Relaxed surfaces of GaP (F-43m)

Miller indices refer to the conventional cell with roughly a = 5.5 Å. A slab's termination, or an adsorbate's site, needn't be the most stable one. Unless it was free, the lattice is the bulk crystal's, which may come from another functional.

A (110) slab (5 Ga and 5 P atoms), relaxed in r2SCAN:
10
Lattice="3.8551 0 0 0 5.452 0 0 0 21.6502" pbc="T T F"
P 1.928 1.407 6.781
Ga 0 0.278 7.384
Ga 1.928 2.606 8.833
P 0 3.972 8.899
P 1.928 1.287 10.825
Ga 0 5.356 10.825
Ga 1.928 2.606 12.817
P 0 3.972 12.752
Ga 0 0.278 14.267
P 1.928 1.407 14.869

A (110) slab with CO added as an adsorbate (1 C, 10 Ga, 1 O and 10 P atoms), relaxed in r2SCAN with the first 12 atoms held:
22
Lattice="3.8551 5.452 0 -3.8551 5.452 0 0 0 21.6502" pbc="T T F"
P -1.928 6.859 5.531
P 1.928 6.859 5.531
Ga 0 0.278 6.134
Ga 0 5.73 6.134
P 0 3.972 7.649
Ga -1.928 8.058 7.583
Ga 1.928 8.058 7.583
P 0 9.424 7.649
Ga 0 5.356 9.575
P -1.928 6.739 9.575
P 1.928 6.739 9.575
Ga 0 10.808 9.575
P 0 3.971 11.509
P 0 9.434 11.486
Ga -1.922 8.058 11.563
Ga 1.922 8.059 11.563
Ga 0 5.73 13.025
Ga 0.001 0.162 13.154
P -1.92 6.868 13.617
P 1.92 6.868 13.617
C -0.007 9.874 15
O -0.018 9.522 16.068
